Relaxed structures: amorphous Al76B24 oxynitride with 24% N

A learned potential made each cell by melting and quenching, and DFT then relaxed it at 0 K.

A cell of the glass, with its volume free (Al31B10N13O42), relaxed in r2SCAN+rVV10:
96
Lattice="10.0491 0 0 0 10.0491 0 0 0 10.0491" pbc="T T T"
O 8.63 2.935 0.189
O 4.806 5.524 0.29
Al 3.02 5.773 0.37
Al 5.381 7.31 0.609
O 7.128 6.788 0.714
O 1.247 1.655 0.88
O 9.219 8.692 0.861
O 3.776 0.334 1.119
Al 5.544 0.59 1.079
O 9.794 4.965 1.277
O 3.724 7.404 1.278
Al 0.757 8.172 1.289
O 6.074 8.948 1.341
Al 2.548 2.725 1.522
Al 7.71 8.262 1.496
O 2.349 4.572 1.554
Al 8.591 3.794 1.673
Al 3.465 8.938 2.083
B 5.736 3.341 2.345
N 6.923 4.107 2.344
N 5.837 1.882 2.411
O 1.726 9.162 2.432
Al 1.002 5.158 2.521
O 4.568 3.918 2.778
O 0.644 6.864 2.781
O 9.136 2.748 2.984
O 8.147 8.131 3.237
B 6.985 5.162 3.345
N 2.678 2.076 3.359
Al 7.497 2.067 3.383
O 7.706 0.356 3.499
Al 4.449 1.369 3.601
N 4.053 9.607 3.639
Al 2.091 0.307 3.701
O 8.301 5.484 3.695
B 8.557 9.424 3.715
B 4.615 4.855 3.829
Al 9.289 6.913 3.828
N 5.795 5.674 3.991
O 0.945 4.263 4.071
O 9.771 9.464 4.297
Al 2.472 3.411 4.739
Al 9.466 3.456 4.692
O 3.568 4.812 4.691
O 7.676 2.854 4.967
O 4.908 1.967 5.181
Al 3.806 9.014 5.318
Al 5.746 6.696 5.51
N 2.116 9.854 5.506
N 9.757 7.12 5.635
O 6.776 8.241 5.604
Al 0.595 8.824 5.689
O 9.92 1.996 5.812
O 9.387 4.697 6.162
B 0.218 5.808 6.182
N 4.194 7.374 6.212
B 6.517 9.521 6.193
Al 8.199 1.812 6.279
B 4.936 1.322 6.356
O 2.309 2.798 6.417
N 5.124 9.882 6.387
O 7.113 6.009 6.499
Al 8.132 7.451 6.466
Al 1.304 1.187 6.644
N 7.631 0.172 6.683
O 1.447 5.76 6.69
Al 3.056 6.23 7.149
O 0.261 9.575 7.205
Al 7.881 4.634 7.36
O 4.826 2.001 7.542
O 7.775 2.917 7.608
Al 4.452 8.592 7.848
Al 8.784 9.619 8.024
O 8.158 7.969 8.145
O 2.819 7.749 8.238
Al 2.561 3.262 8.3
O 1.589 1.49 8.397
N 3.582 4.94 8.407
B 4.983 1.149 8.648
O 6.23 5.025 8.56
O 3.998 0.102 8.703
O 8.706 5.546 8.681
O 5.582 7.68 8.89
O 9.008 0.964 9.005
O 0.901 3.807 9.008
B 4.924 5.06 9.006
Al 7.218 6.621 8.984
Al 7.593 2.051 9.143
B 1.938 7.881 9.284
N 6.061 1.239 9.532
Al 0.214 2.164 9.584
Al 0.159 5.308 9.6
Al 2.576 0.733 9.799
O 3.323 2.553 9.902
O 1.728 9.088 9.895
N 1.371 6.728 9.985

A cell of the glass, with its volume free (Al32B10N14O42), relaxed in r2SCAN+rVV10:
98
Lattice="10.1717 0 0 0 10.1717 0 0 0 10.1717" pbc="T T T"
N 1.401 6.024 0.076
O 7.609 2.053 0.164
O 8.503 9.781 0.299
Al 5.672 1.992 0.36
O 6.716 7.969 0.4
Al 1.759 4.314 0.563
Al 2.316 7.51 0.7
N 2.419 1.139 0.843
Al 4.851 5.072 0.942
N 4.094 6.98 1.012
O 5.756 3.534 1.287
B 1.152 1.706 1.428
N 0.786 3.041 1.453
Al 7.942 8.604 1.484
Al 8.516 0.971 1.551
O 3.29 4.399 1.572
O 4.775 0.949 1.717
O 0.245 0.69 1.937
B 3.384 0.774 1.867
Al 7.14 3.929 2.244
O 8.607 4.99 2.229
O 6.219 5.862 2.221
O 1.565 8.025 2.383
N 8.278 2.473 2.597
Al 4.922 7.073 2.588
Al 9.799 3.71 2.654
N 7.451 9.964 2.692
N 8.907 7.688 2.818
Al 1.281 9.735 2.933
O 2.897 0.234 3.021
O 1.073 5.292 2.98
Al 7.772 6.295 3.04
Al 5.655 0.15 3.161
Al 2.829 5.005 3.173
Al 0.425 6.953 3.241
O 4.975 8.632 3.429
B 7.819 2.548 3.94
N 4.035 6.154 4.027
Al 8.624 9.22 3.979
O 7.033 3.835 4.054
O 5.227 1.295 4.361
O 10.015 3.493 4.384
N 0.247 9.555 4.439
O 2.664 4.142 4.736
O 7.246 6.398 4.709
Al 4.039 7.84 4.765
N 7.862 1.848 5.144
Al 0.958 4.64 5.109
O 0.564 6.479 5.055
Al 6.018 2.246 5.534
O 7.749 9.05 5.52
Al 4.079 4.854 5.588
Al 7.111 4.859 5.636
B 0.797 9.857 5.699
O 1.83 0.587 5.926
Al 9.442 2.765 5.985
O 5.248 7.917 6.01
O 2.796 8.07 5.974
Al 6.953 7.566 6.079
N 5.599 3.962 6.235
Al 1.168 7.474 6.413
Al 7.773 0.469 6.473
O 8.582 4.284 6.45
O 0.856 3.586 6.58
B 2.837 0.819 6.784
O 9.41 1.232 6.918
O 0.427 9.057 6.864
O 6.157 1.153 6.953
O 3.285 2.078 7.107
O 7.155 6.202 7.169
N 3.495 4.929 7.446
Al 4.205 8.4 7.368
Al 2.293 3.507 7.537
O 3.67 10.098 7.483
N 1.416 6.336 7.774
Al 8.346 5.179 7.982
B 2.834 6.122 7.964
O 8.093 9.63 7.998
Al 4.868 1.211 8.135
Al 5.283 4.271 8.139
Al 9.791 10.151 8.127
O 5.664 8.43 8.424
O 3.616 7.153 8.476
O 7.406 3.882 8.796
O 9.462 6.051 8.919
B 0.658 6.155 9.004
O 4.888 2.764 9.051
O 9.507 2.91 9.117
N 0.819 0.889 9.179
B 0.582 2.314 9.246
O 1.667 3.268 9.184
Al 6.945 9.369 9.332
B 8.157 2.911 9.416
O 5.723 0.496 9.542
O 5.426 5.458 9.475
Al 5.202 7.243 9.681
B 1.831 0.22 10.02
O 2.039 9.047 10.006

A cell of the glass, with its volume free (Al31B10N13O42), relaxed in r2SCAN+rVV10:
96
Lattice="9.9594 0 0 0 9.9594 0 0 0 9.9594" pbc="T T T"
O 2.399 2.53 0.008
O 4.641 1.912 0.153
Al 4.338 8.962 0.247
Al 8.722 5.224 0.286
Al 4.631 6.007 0.261
O 9.631 9.601 0.309
Al 0.748 3.208 0.409
O 7.464 3.943 0.64
O 7.292 1.029 0.727
O 2.856 5.88 0.693
B 3.608 2.557 0.776
O 0.554 7.423 0.792
O 2.671 8.853 0.78
O 9.468 2.075 1.337
Al 1.08 5.798 1.319
N 7.234 8.205 1.423
Al 9.111 8.244 1.499
O 4.768 9.767 1.744
Al 7.641 2.456 1.799
O 9.172 5.849 1.93
B 3.3 6.383 1.973
N 4.655 6.643 2.05
N 3.556 3.112 2.094
O 1.211 3.998 2.054
Al 6.51 9.883 2.074
Al 3.079 9.632 2.349
Al 0.231 0.857 2.459
O 1.924 0.901 2.494
B 2.308 3.574 2.765
O 2.131 6.449 2.79
Al 6.199 7.201 2.891
O 9.701 9.107 2.933
O 6.816 1.385 3.061
O 8.222 3.471 3.101
Al 8.401 5.193 3.34
B 3.997 3.328 3.481
O 3.256 8.631 3.803
N 6.874 5.854 3.883
N 6.124 8.795 3.923
O 5.259 3.318 4.021
O 9.61 1.312 4.073
N 2.737 3.655 4.157
Al 2.281 7.266 4.346
Al 6.083 1.754 4.621
Al 8.939 2.872 4.593
O 9.525 4.688 4.693
Al 9.824 9.385 4.728
O 4.509 0.95 4.891
Al 4.534 9.059 4.946
B 7.095 9.156 4.863
Al 6.169 4.601 4.962
O 1.046 8.075 5.266
O 8.289 8.596 5.291
O 3.141 6.124 5.368
O 7.185 3.022 5.52
O 6.925 0.392 5.663
B 9.637 5.311 5.936
Al 2.342 4.181 5.96
B 4.402 6.218 5.955
O 4.876 7.57 6.137
Al 3.523 1.269 6.332
O 9.465 2.589 6.309
N 5.086 5.042 6.331
B 0.53 1.581 6.399
N 0.114 0.194 6.469
O 0.914 5.226 6.514
O 8.598 5.89 6.537
O 3.302 9.42 6.466
N 1.879 2.127 6.576
Al 8.21 9.786 6.912
Al 1.46 8.76 7.01
Al 7.907 2.666 7.196
N 4.483 2.182 7.634
O 2.838 4.563 7.721
Al 4.17 8.231 7.708
Al 4.556 4.077 7.82
Al 8.657 7.042 7.814
O 2.607 7.369 7.915
O 7.618 8.479 7.989
O 7.917 1.141 8.061
O 0.312 7.662 8.086
Al 1.576 5.8 8.197
O 7.288 3.796 8.275
Al 1.776 1.683 8.458
O 1.792 9.874 8.509
O 4.636 9.944 8.743
B 4.635 1.399 8.796
O 0.157 2.153 8.978
O 7.903 6.411 9.294
N 5.066 7.557 9.269
B 6.597 4.078 9.421
N 5.291 4.545 9.442
N 0.473 4.931 9.633
Al 6.86 7.84 9.556
Al 8.791 1.097 9.678
Al 1.168 8.695 9.697

A cell of the glass, with its volume free (Al34B10N14O45), relaxed in r2SCAN+rVV10:
103
Lattice="10.2513 0 0 0 10.2513 0 0 0 10.2513" pbc="T T T"
O 5.37 1.099 -0.001
N 2.661 0.466 0.088
N 6.512 3.71 0.102
N 9.862 0.063 0.41
O 3.8 5.627 0.498
Al 1.434 3.484 0.596
Al 8.211 6.595 0.736
O 2.511 8.002 0.751
Al 3.931 1.574 0.934
Al 4.29 7.346 0.889
O 3.275 3.194 1.177
Al 1.21 0.341 1.29
O 5.211 8.861 1.383
Al 8.326 9.7 1.571
Al 7.205 3.935 1.774
O 8.218 7.958 1.911
B 1.83 7.963 1.962
Al 4.126 4.711 2.079
N 8.398 5.358 2.136
O 0.702 3.826 2.17
O 1.115 9.089 2.318
O 4.673 6.473 2.415
O 4.165 0.833 2.533
O 8.237 2.667 2.524
O 6.948 0.256 2.561
O 1.831 1.4 2.576
O 1.903 6.947 2.797
Al 5.367 9.823 2.836
O 5.82 4.178 2.94
O 9.299 0.071 3.067
Al 9.458 3.87 3.158
B 2.999 0.959 3.4
Al 1.786 3.027 3.433
O 2.864 4.468 3.373
Al 8.357 6.883 3.356
Al 8.042 1.236 3.589
Al 5.053 7.134 3.938
Al 0.153 9.26 3.95
Al 2.287 5.926 4.102
O 2.618 10.083 4.168
O 3.2 2.097 4.289
N 9.734 7.567 4.349
N 4.752 8.874 4.273
O 0.307 2.782 4.403
Al 6.778 4.891 4.359
N 6.784 6.734 4.433
O 8.518 4.409 4.607
B 3.503 9.251 4.788
O 3.772 6.374 4.922
B 4.206 2.198 5.324
O 5.16 1.223 5.416
N 8.023 1.61 5.37
B 0.032 6.942 5.507
N 1.161 6.049 5.587
N 0.168 9.973 5.687
Al 10.119 1.649 5.797
O 7.342 9.295 5.903
O 6.593 4.336 6.013
Al 6.646 7.691 6.034
O 2.85 8.763 5.988
Al 8.113 3.332 6.071
N 3.971 3.283 6.212
Al 6.616 0.832 6.422
Al 3.485 7.185 6.431
Al 9.024 9.103 6.415
O 1.509 1.489 6.668
B 1.657 5.414 6.78
O 5.111 7.435 6.837
O 9.69 7.38 6.759
Al 1.709 9.956 6.862
Al 2.534 2.788 7.117
O 9.47 2.793 7.082
Al 5.395 3.823 7.163
O 1.365 4.138 7.155
O 2.643 6.082 7.571
O 7.292 7.097 7.633
O 6.402 2.445 7.656
O 3.162 0.101 8.048
Al 8.868 6.564 8.136
O 6.542 0.024 8.184
O 8.884 9.586 8.164
O 9.065 4.935 8.431
Al 0.005 3.695 8.459
Al 5.687 6.913 8.467
O 1.284 8.879 8.479
N 5.111 5.038 8.567
O 3.004 2.395 8.782
B 7.76 10.161 8.907
B 2.897 1.06 9.018
Al 3.237 5.181 9.172
O 8.207 1.331 9.406
Al 6.574 2.149 9.385
N 4.535 8.107 9.363
Al 10.016 8.941 9.378
Al 2.866 9.009 9.414
O 1.594 4.651 9.568
B 6.09 4.883 9.704
O 9.307 7.331 9.714
N 0.154 2.469 9.906
B 9.541 1.373 9.996
Al 5.641 9.54 9.973
O 6.652 6.196 10.051
O 7.428 9.442 10.16

A cell of the glass, with its volume free (Al33B11N14O45), relaxed in r2SCAN+rVV10:
103
Lattice="10.4471 0 0 0 10.4471 0 0 0 10.4471" pbc="T T T"
Al 10.367 9.547 0.136
O 6.784 4.585 0.363
O 8.734 9.819 0.391
Al 7.681 6.217 0.451
O 5.658 2.166 0.611
Al 4.982 0.502 0.702
Al 7.118 9.373 0.67
Al 8.214 3.586 0.872
O 3.265 0.333 1.001
N 1.157 2.408 1.03
N 1.282 5.043 0.963
O 4.547 8.532 0.99
B 10.392 5.143 1.076
N 9.097 5.181 1.166
B 1.768 3.631 1.401
B 6.683 1.588 1.545
Al 2.87 9.004 1.5
O 2.252 7.298 1.561
N 7.125 7.653 1.648
O 1.035 9.835 1.637
N 6.377 0.206 1.84
Al 1.899 1.053 2.007
Al 5.357 7.401 2.032
N 7.775 2.332 2.076
N 2.862 3.854 2.323
Al 2.613 5.717 2.312
O 4.502 5.869 2.272
O 9.85 7.833 2.636
B 3.635 2.922 3
Al 8.204 8.391 2.999
O 3.153 1.645 3.25
Al 0.142 9.532 3.215
O 8.909 10.065 3.209
O 3.298 9.276 3.289
Al 8.214 1.212 3.432
O 4.885 3.216 3.615
O 0.919 0.672 3.83
Al 4.858 4.999 3.777
O 5.096 7.776 3.784
O 1.75 6.015 3.89
Al 0.206 6.911 3.912
B 4.36 8.949 4.031
O 0.669 8.515 4.547
O 6.889 0.927 4.627
O 6.351 5.528 4.593
O 9.381 1.875 4.735
O 7.45 8.442 4.662
O 9.512 6.037 4.783
Al 2.662 1.286 4.937
Al 5.728 2.264 4.986
O 3.73 5.32 5.007
B 0.225 1.245 5.062
Al 6.23 7.228 5.149
O 4.936 9.621 5.097
B 2.486 5.89 5.22
O 1.301 2.294 5.512
Al 6.706 9.845 5.518
N 6.981 3.377 5.657
B 6.96 4.762 5.661
O 4.249 1.694 5.787
O 2.466 7.221 5.916
Al 1.667 8.878 5.88
O 2.679 10.267 5.895
O 0.079 0.266 6.094
Al 8.563 2.634 6.154
O 1.697 5.125 6.324
Al 9.324 5.562 6.395
Al 4.324 0.037 6.646
O 7.569 5.589 6.595
O 9.752 3.854 6.653
Al 1.056 3.54 6.764
O 5.847 7.547 6.758
N 6.184 0.036 7.149
Al 1.486 6.687 7.375
O 10.165 6.503 7.6
O 1.305 8.557 7.572
Al 9.821 0.089 7.693
O 8.794 1.634 7.692
O 8.893 9.129 7.845
Al 6.384 6.521 8.1
O 3.683 9.934 8.249
O 5.56 4.918 8.309
B 6.215 10.202 8.429
N 1.505 3.024 8.495
Al 9.227 7.644 8.669
Al 1.987 9.723 8.691
B 8.237 2.314 8.822
O 6.963 2.627 8.838
Al 4 5.533 8.905
O 2.304 6.196 8.885
B 2.678 3.365 9.073
N 0.537 0.293 9.224
O 4.799 7.079 9.151
N 7.728 6.891 9.253
N 3.795 3.803 9.633
Al 4.369 8.695 9.57
Al 5.734 3.608 9.694
N 5.892 9.875 9.711
Al 0.481 2.098 9.789
O 9.131 2.673 9.855
O 0.067 7.822 10.019
O 2.531 8.659 10.024
Al 1.634 7.024 10.35

A cell of the glass, with its volume free (Al32B10N14O42), relaxed in r2SCAN+rVV10:
98
Lattice="10.0685 0 0 0 10.0685 0 0 0 10.0685" pbc="T T T"
O 8.929 0.518 0.019
Al 8.146 4.751 0.041
B 2.584 3.235 0.051
N 2.24 1.844 0.242
O 1.584 4.213 0.346
O 3.459 6.583 0.265
N 0.599 7.483 0.511
N 8.642 3.141 0.806
O 0.976 10.004 1.145
B 1.331 1.294 1.188
O 8.076 6.079 1.207
Al 1.953 8.568 1.197
Al 6.477 6.88 1.341
Al 0.21 3.669 1.416
O 7.107 1.071 1.612
O 4.931 8.149 1.631
Al 6.029 9.635 1.608
O 5.519 3.008 1.716
Al 8.893 1.295 1.812
Al 9.59 6.716 1.848
O 7.322 8.403 1.942
O 5.335 5.681 2.048
Al 3.86 6.757 2.102
N 0.61 2.059 2.179
O 0.325 5.222 2.295
B 6.244 1.855 2.465
O 5.184 0.725 2.676
O 2.57 8.018 2.804
Al 4.484 4.174 2.858
O 3.094 5.374 2.946
O 9.02 0.109 3.216
O 3.315 2.812 3.317
Al 8.137 8.663 3.438
O 9.521 7.478 3.476
Al 1.501 5.242 3.618
N 6.916 2.373 3.681
Al 1.607 2.146 3.751
O 2.528 0.516 3.863
Al 4.108 1.335 3.873
O 7.458 5.741 4.157
O 0.947 3.766 4.304
Al 7.025 4.11 4.274
Al 2.266 8.935 4.404
O 5.26 4.385 4.508
B 7.546 1.947 4.906
O 1.278 6.457 4.903
B 0.065 7.407 4.893
Al 9.495 0.254 4.95
N 7.248 8.528 5.004
O 0.504 1.589 5.154
N 0.533 8.821 5.257
O 8.206 3.243 5.383
O 4.723 1.381 5.456
Al 7.48 6.79 5.51
Al 9.963 3.173 5.618
N 7.849 0.797 5.678
O 4.172 6.952 5.697
Al 4.476 5.231 5.801
O 9.234 6.805 5.863
B 7.146 9.599 5.956
O 2.932 4.486 6.058
N 3.077 9.033 6.252
Al 1.59 5.68 6.575
Al 3.775 0.709 6.657
B 3.902 7.873 6.686
N 0.624 4.09 7.01
Al 1.325 8.773 6.973
O 6.587 9.352 7.234
N 7.244 6.312 7.34
O 2.488 1.736 7.414
Al 2.439 3.5 7.503
O 5.103 5.108 7.461
O 0.942 7.125 7.542
Al 9.169 6.667 7.705
B 6.409 5.311 8.022
O 4.208 7.624 8.014
B 9.717 4.027 8.081
O 8.991 2.871 8.152
O 4.396 0.654 8.324
O 2.387 5.392 8.251
Al 6.964 7.978 8.277
O 1.061 9.732 8.422
O 8.726 8.178 8.613
N 9.556 5.233 8.925
Al 4.021 5.499 8.948
Al 2.572 0.586 9.024
B 5.57 0.664 9.03
O 6.363 1.814 9.151
N 6.553 4.614 9.257
Al 8.213 2.001 9.442
N 3.781 3.65 9.431
Al 1.199 5.95 9.546
Al 9.897 9.134 9.647
O 6.103 7.291 9.673
Al 4.475 8.16 9.785
O 5.718 9.692 9.89
Al 5.513 3.267 9.966
O 3.074 9.207 10.043
